Relaxed crystal structures

AlCrF5 (C2/c), relaxed in r2SCAN+rVV10:
{"group": "C2/c", "cell": {"a": 7.546, "b": 7.289, "c": 7.146, "beta": 123.57}, "sites": [["Al", "4a", 0, 0, 0], ["Cr", "4b", 0, 0.5, 0], ["F", "4e", 0, 0.0497, 0.25], ["F", "8f", 0.2868, -0.0233, 0.1704], ["F", "8f", 0.0262, 0.2378, -0.0326]]}

CrTiF5 (C2/c), relaxed in r2SCAN+rVV10:
{"group": "C2/c", "cell": {"a": 7.949, "b": 7.479, "c": 7.647, "beta": 125.01}, "sites": [["Ti", "4a", 0, 0, 0], ["Cr", "4b", 0, 0.5, 0], ["F", "4e", 0, 0.0692, 0.25], ["F", "8f", 0.3047, -0.0287, 0.1889], ["F", "8f", 0.0319, 0.2469, -0.0397]]}

ScCrF5 (C2/c), relaxed in r2SCAN+rVV10:
{"group": "C2/c", "cell": {"a": 8.143, "b": 7.631, "c": 7.817, "beta": 125.63}, "sites": [["Sc", "4a", 0, 0, 0], ["Cr", "4b", 0, 0.5, 0], ["F", "4e", 0, 0.0622, 0.25], ["F", "8f", 0.3036, -0.0268, 0.1928], ["F", "8f", 0.0298, 0.2539, -0.037]]}

CrZrF6 (P-1), relaxed in r2SCAN+rVV10:
{"group": "P-1", "cell": {"a": 5.683, "b": 5.913, "c": 5.602, "alpha": 54.16, "beta": 53.27, "gamma": 52.38}, "sites": [["Cr", "1a", 0, 0, 0], ["Zr", "1h", 0.5, 0.5, 0.5], ["F", "2i", 0.7444, 0.1297, 0.3743], ["F", "2i", 0.3841, 0.7652, 0.1083], ["F", "2i", 0.1083, 0.4208, 0.738]]}

CrThF6 (P2/c), relaxed in r2SCAN+rVV10:
{"group": "P2/c", "cell": {"a": 5.819, "b": 5.4, "c": 7.897, "beta": 109.39}, "sites": [["Cr", "2b", 0.5, 0.5, 0], ["Th", "2e", 0, 0.0297, 0.25], ["F", "4g", 0.7187, 0.3412, 0.2206], ["F", "4g", 0.659, 0.8121, 0.0898], ["F", "4g", 0.8853, 0.2067, 0.9561]]}

Be2CrF6 (C2/c), relaxed in r2SCAN+rVV10:
{"group": "C2/c", "cell": {"a": 9.489, "b": 8.632, "c": 5.156, "beta": 101.9}, "sites": [["Cr", "4e", 0, 0.8999, 0.25], ["Be", "8f", 0.3057, 0.0799, 0.2829], ["F", "8f", 0.1371, 0.0694, 0.217], ["F", "8f", 0.352, 0.2501, 0.2854], ["F", "8f", 0.3612, 0.9946, 0.0583]]}

CrVF5 (C2/c), relaxed in r2SCAN+rVV10:
{"group": "C2/c", "cell": {"a": 7.776, "b": 7.357, "c": 7.537, "beta": 124.77}, "sites": [["V", "4a", 0, 0, 0], ["Cr", "4b", 0, 0.5, 0], ["F", "4e", 0, 0.0795, 0.25], ["F", "8f", 0.2996, -0.0315, 0.1844], ["F", "8f", 0.0347, 0.2476, -0.0467]]}

LiScCrF6 (P2/c), relaxed in r2SCAN+rVV10:
{"group": "P2/c", "cell": {"a": 4.694, "b": 8.466, "c": 5.145, "beta": 94.48}, "sites": [["Sc", "2e", 0, 0.2796, 0.25], ["Cr", "2f", 0.5, 0.9231, 0.25], ["Li", "2f", 0.5, 0.5736, 0.25], ["F", "4g", 0.2593, 0.2478, 0.5871], ["F", "4g", 0.2367, 0.0912, 0.121], ["F", "4g", 0.2586, 0.4191, 0.0734]]}

Mg2CrF6 (Pmn21), relaxed in r2SCAN+rVV10:
{"group": "Pmn2_1", "cell": {"a": 3.037, "b": 14.619, "c": 4.693}, "sites": [["Cr", "2a", 0, 0.0962, 0], ["Mg", "2a", 0, 0.7335, 0.9734], ["Mg", "2a", 0, 0.4221, 0.9695], ["F", "2a", 0, 0.9739, 0.3333], ["F", "2a", 0, 0.8336, 0.6771], ["F", "2a", 0, 0.2036, 0.6515], ["F", "2a", 0, 0.3267, 0.2675], ["F", "2a", 0, 0.6391, 0.2723], ["F", "2a", 0, 0.5163, 0.6662]]}

Mn2CrF6 (P21), relaxed in r2SCAN+rVV10:
{"group": "P2_1", "cell": {"a": 3.35, "b": 4.749, "c": 14.47, "beta": 92.53}, "sites": [["Cr", "2a", 0.2107, 0, 0.0833], ["Mn", "2a", 0.7045, 0.487, 0.2488], ["Mn", "2a", 0.2342, 0.9853, 0.4161], ["F", "2a", 0.7811, 0.2085, 0.0141], ["F", "2a", 0.6505, 0.803, 0.1518], ["F", "2a", 0.1956, 0.2894, 0.1821], ["F", "2a", 0.2137, 0.6695, 0.3171], ["F", "2a", 0.7214, 0.173, 0.3485], ["F", "2a", 0.7469, 0.7962, 0.4835]]}

Mn2CrF6 (P21/c), relaxed in r2SCAN+rVV10:
{"group": "P2_1/n", "cell": {"a": 10.072, "b": 4.791, "c": 4.732, "beta": 92.06}, "sites": [["Cr", "2a", 0, 0, 0], ["Mn", "4e", 0.334, 1.0179, 0.0029], ["F", "4e", 0.0029, 0.2835, 0.3106], ["F", "4e", 0.3388, 0.3153, 0.3244], ["F", "4e", 0.6776, 0.2553, 0.3229]]}

Mn2CrF6 (P-1), relaxed in r2SCAN+rVV10:
{"group": "P-1", "cell": {"a": 3.355, "b": 6.753, "c": 10.681, "alpha": 71.66, "beta": 91.3, "gamma": 88.57}, "sites": [["Cr", "1a", 0, 0, 0], ["Cr", "1e", 0.5, 0.5, 0], ["Mn", "2i", -0.0211, 0.3324, 0.336], ["Mn", "2i", 0.4923, 0.8351, 0.3298], ["F", "2i", -0.0173, 0.9016, 0.1957], ["F", "2i", -0.0014, 0.2243, 0.5409], ["F", "2i", 0.0633, 0.5592, 0.8659], ["F", "2i", 0.4341, 0.7922, 0.0059], ["F", "2i", 0.4837, 0.1382, 0.3326], ["F", "2i", 0.5265, 0.4734, 0.66]]}
